Relaxed structures from a DFT study of F on O's site in amorphous In-Ga-Zn oxide (In:Ga:Zn = 2:1:1)

They can include metastable forms and reference structures, such as a clean host or a free molecule. Learned potentials proposed many of the starting structures, and made any amorphous part.

A periodic cell (FGa18In36O98Zn18, charge +1), relaxed in r2SCAN:
171
Lattice="13.0108 0 0 0 13.0108 0 0 0 13.0108" pbc="T T T"
In 12.243 0.581 0.157
O 7.341 3.369 0.189
Zn 8.045 5.188 0.243
Zn 5.21 6.317 0.228
O 5.824 10.385 0.198
O 8.929 6.945 0.271
O 11.677 6.856 0.421
Zn 4.311 3.206 0.688
O 12.855 4.078 0.749
Zn 10.514 11.081 0.693
In 1.339 10.698 0.765
O 5.353 1.371 0.897
Ga 7.174 1.696 0.946
Ga 0.215 5.862 1.114
O 6.41 7.582 1.11
O 3.243 9.777 1.27
O 9.65 4.74 1.399
O 4.51 4.965 1.357
Zn 2.419 7.85 1.35
Zn 11.105 3.406 1.463
O 0.589 8.796 1.483
Zn 1.04 2.721 1.599
O 12.328 11.174 1.825
In 3.498 0.393 1.929
O 2.94 2.409 1.876
O 12.884 1.082 2.032
In 10.271 6.78 2.071
Zn 5.978 10.644 2.086
O 1.72 6.238 2.18
O 9.722 11.801 2.39
O 8.171 1.73 2.492
O 1.918 11.883 2.529
O 10.39 8.864 2.603
Zn 12.262 9.39 2.759
Ga 0.117 12.487 2.832
In 8.634 3.781 2.907
O 12.128 5.972 2.891
O 4.789 12.044 2.935
Zn 9.384 0.459 3.137
O 6.536 3.949 3.137
Ga 4.976 4.933 3.113
In 7.019 7.729 3.064
O 7.597 9.895 3.055
Ga 9.399 10.244 3.334
O 10.656 3.078 3.406
O 5.205 9.317 3.404
In 3.293 10.334 3.371
O 0.957 3.408 3.465
O 8.598 6.357 3.468
O 5.393 6.597 3.834
In 0.872 6.966 3.906
O 2.668 8.283 3.89
Ga 2.53 2.796 4.132
O 3.011 0.957 4.216
In 12.238 4.257 4.225
O 3.945 4.036 4.373
O 12.916 8.716 4.51
O 12.934 12.353 4.611
Zn 6.612 2.967 4.715
Ga 4.184 7.707 4.707
Ga 6.38 9.864 4.79
In 4.744 12.893 5.002
O 9.626 0.598 5.149
O 8.501 3.818 5.073
O 9.855 10.62 5.124
Ga 8.804 5.759 5.225
Zn 1.777 12.688 5.211
O 7.587 8.567 5.344
O 3.263 11.278 5.326
O 6.415 11.56 5.431
O 6.343 1.298 5.485
O 0.315 5.654 5.578
O 10.579 5.741 5.577
In 10.074 2.607 5.814
In 11.321 12.006 5.814
O 5.039 8.969 5.881
O 12.024 3.085 6.022
O 2.193 3.011 6.072
In 7.876 12.862 6.077
Ga 0.422 9.077 6.208
O 4.019 6.568 6.262
F 5.834 3.798 6.491
In 3.679 4.502 6.499
O 7.593 6.087 6.508
Ga 11.859 6.313 6.713
In 8.876 9.478 6.72
O 2.14 8.946 6.857
O 1.222 0.058 6.991
O 12.472 10.501 6.958
O 4.215 0.417 7.051
In 6.017 7.424 7.085
In 0.565 3.972 7.168
In 3.858 10.205 7.164
O 12.796 7.739 7.368
O 8.737 11.482 7.512
O 11.25 0.128 7.61
In 5.547 1.864 7.625
In 2.519 1.462 7.726
O 9.175 2.974 7.781
O 10.123 8.253 7.806
O 7.237 0.659 7.971
In 7.408 4.7 8.039
O 2.235 5.274 7.974
In 2.811 7.305 8.015
O 12.018 5.146 8.213
O 7.378 8.651 8.225
O 3.89 3.077 8.268
In 0.737 11.594 8.292
O 4.586 8.477 8.472
O 5.805 5.905 8.581
O 5.435 10.989 8.617
Ga 10.048 12.234 8.647
O 1.004 2.543 8.677
In 11.818 8.938 8.822
O 2.716 10.935 8.848
Zn 12.426 1.345 8.861
Ga 8.273 1.88 9.041
Zn 8.771 7.421 8.98
Zn 7.125 12.036 9.031
O 6.635 2.989 9.078
O 8.889 5.529 9.244
In 10.362 4.059 9.333
Ga 6.12 9.363 9.454
O 10.767 10.796 9.535
O 0.339 10.076 9.706
O 9.083 0.306 9.776
In 2.807 4.111 9.77
Ga 4.204 11.761 9.864
O 0.167 12.85 9.879
O 3.319 0.443 10.007
Zn 12.812 5.913 9.954
O 2.138 7.807 9.953
O 11.357 2.366 10.095
Ga 2.119 9.651 10.299
O 7.605 10.639 10.294
Zn 5.525 6.541 10.361
O 11.97 7.59 10.49
O 8.617 2.846 10.647
O 1.019 4.611 10.662
O 3.784 5.656 10.774
O 9.022 8.054 10.832
O 5.762 12.612 10.771
O 11.21 4.963 11.049
O 6.01 8.358 11.013
In 9.573 10.047 11.046
O 3.799 10.338 11.063
Zn 12.255 11.339 11.051
In 6.616 3.607 11.214
In 1.69 0.324 11.319
Ga 2.59 6.827 11.505
In 9.633 1.271 11.647
O 4.601 2.995 11.64
In 12.558 3.416 11.654
In 10.359 6.693 11.729
O 6.574 5.617 11.846
In 4.647 0.944 11.865
O 1.544 9.479 12.05
In 7.116 11.658 12.143
O 11.35 9.886 12.243
O 10.713 12.508 12.2
O 0.767 1.869 12.319
In 12.831 8.373 12.419
O 0.492 12.045 12.448
In 7.507 8.37 12.544
O 1.137 6.656 12.579
O 7.877 0.51 12.702
O 3.789 7.675 12.745
Ga 4.249 9.527 12.674
O 10.958 2.258 12.931
O 8.58 10.262 12.883
O 3.152 12.944 12.882

A periodic cell (FGa18In36O98Zn18, charge +1), relaxed in HSE06:
171
Lattice="13.0108 0 0 0 13.0108 0 0 0 13.0108" pbc="T T T"
In 12.239 0.604 0.126
O 7.37 3.325 0.211
Zn 5.208 6.31 0.239
O 5.796 10.407 0.228
Zn 8.044 5.16 0.25
O 8.94 6.914 0.251
O 11.676 6.866 0.418
Zn 4.342 3.177 0.72
O 12.848 4.086 0.716
Zn 10.524 11.085 0.703
In 1.332 10.703 0.772
O 5.354 1.329 0.956
Ga 7.167 1.662 0.974
Ga 0.201 5.863 1.109
O 6.425 7.581 1.087
Zn 2.381 7.843 1.296
O 3.223 9.763 1.278
Zn 11.091 3.418 1.422
O 9.629 4.743 1.431
O 4.541 4.945 1.371
O 0.573 8.807 1.467
Zn 1.03 2.718 1.577
O 12.327 11.17 1.833
O 2.94 2.402 1.926
In 3.493 0.38 1.97
O 12.893 1.067 1.993
In 10.259 6.778 2.073
Zn 5.977 10.65 2.113
O 1.695 6.251 2.178
O 9.711 11.772 2.408
O 8.168 1.697 2.512
O 10.391 8.849 2.616
O 1.909 11.864 2.554
Zn 12.259 9.387 2.763
Ga 0.109 12.489 2.822
In 8.649 3.729 2.909
O 12.115 5.972 2.876
In 7.002 7.743 3.038
O 4.771 12.031 2.969
Ga 5.013 4.934 3.12
O 7.599 9.876 3.085
Zn 9.37 0.422 3.174
O 6.564 3.948 3.162
O 10.673 3.065 3.369
O 0.948 3.413 3.437
O 5.211 9.315 3.423
Ga 9.404 10.221 3.36
In 3.294 10.317 3.382
O 8.583 6.413 3.463
O 5.397 6.611 3.819
In 0.867 6.976 3.894
O 2.672 8.284 3.918
Ga 2.549 2.804 4.046
O 3.018 0.958 4.235
In 12.233 4.25 4.183
O 3.948 4.047 4.35
O 12.944 8.724 4.511
O 12.91 12.388 4.598
Zn 6.639 2.967 4.745
Ga 4.195 7.71 4.713
Ga 6.385 9.866 4.812
In 4.743 12.889 5.022
O 8.535 3.822 5.059
O 9.888 10.611 5.141
O 9.595 0.607 5.178
Ga 8.784 5.778 5.203
Zn 1.77 12.652 5.19
O 3.272 11.267 5.341
O 7.593 8.6 5.402
O 6.422 11.57 5.431
O 6.341 1.294 5.505
O 0.287 5.667 5.543
O 10.548 5.812 5.561
In 10.067 2.597 5.823
In 11.344 11.989 5.832
O 5.04 8.97 5.89
O 2.17 3.063 6.007
O 11.996 3.126 5.991
In 7.854 12.877 6.116
Ga 0.44 9.078 6.213
O 4.042 6.568 6.259
F 5.816 3.791 6.487
In 3.67 4.521 6.451
O 7.552 6.058 6.474
Ga 11.844 6.339 6.679
In 8.881 9.508 6.745
O 2.149 8.933 6.873
O 1.233 0.052 6.978
O 4.201 0.465 7.046
O 12.527 10.522 6.957
In 0.541 4.014 7.109
In 6.04 7.442 7.082
In 3.86 10.192 7.18
O 12.765 7.76 7.351
O 8.739 11.501 7.521
O 11.261 0.11 7.609
In 2.489 1.539 7.56
In 5.533 1.881 7.654
O 9.187 2.954 7.78
O 10.125 8.313 7.84
O 2.215 5.309 7.914
O 7.212 0.667 8.007
In 7.385 4.721 8.043
In 2.847 7.311 8.015
O 3.862 3.105 8.225
O 12.01 5.168 8.174
O 7.385 8.648 8.239
In 0.774 11.612 8.306
O 4.595 8.484 8.466
O 1.021 2.586 8.599
O 5.819 5.942 8.58
O 5.436 10.982 8.646
Ga 10.055 12.24 8.656
In 11.834 8.957 8.827
Zn 12.458 1.356 8.857
O 2.728 10.924 8.861
Ga 8.275 1.888 9.043
Zn 8.789 7.426 8.982
O 6.638 3.015 9.069
Zn 7.115 12.046 9.076
O 8.903 5.523 9.187
In 10.376 4.076 9.286
Ga 6.133 9.352 9.46
O 10.773 10.809 9.554
In 2.725 4.138 9.674
O 0.349 10.088 9.699
O 9.1 0.321 9.777
Zn 12.781 5.926 9.92
O 2.156 7.805 9.946
Ga 4.211 11.737 9.902
O 0.198 12.866 9.879
O 11.387 2.42 10.039
O 3.355 0.399 10.113
Ga 2.121 9.642 10.307
O 7.625 10.632 10.306
Zn 5.517 6.508 10.375
O 11.979 7.61 10.492
O 0.99 4.627 10.635
O 8.589 2.809 10.666
O 3.749 5.616 10.734
O 9.049 8.044 10.836
O 5.778 12.576 10.821
O 11.19 4.977 11.02
O 6.038 8.336 11.008
In 9.581 10.036 11.047
O 3.798 10.311 11.082
Zn 12.268 11.335 11.052
In 6.622 3.563 11.245
In 1.7 0.324 11.345
Ga 2.589 6.806 11.487
In 12.539 3.427 11.622
In 9.58 1.245 11.681
O 4.672 2.922 11.712
In 10.38 6.697 11.733
In 4.654 0.886 11.921
O 6.562 5.572 11.852
O 1.523 9.498 12.05
O 11.349 9.891 12.24
In 7.12 11.612 12.164
O 10.705 12.521 12.225
O 0.75 1.881 12.286
In 12.829 8.382 12.42
In 7.531 8.329 12.521
O 0.489 12.055 12.457
O 1.151 6.676 12.589
O 7.866 0.463 12.74
O 3.792 7.662 12.724
Ga 4.246 9.52 12.698
O 10.946 2.265 12.886
O 8.569 10.215 12.872
O 3.128 12.955 12.946
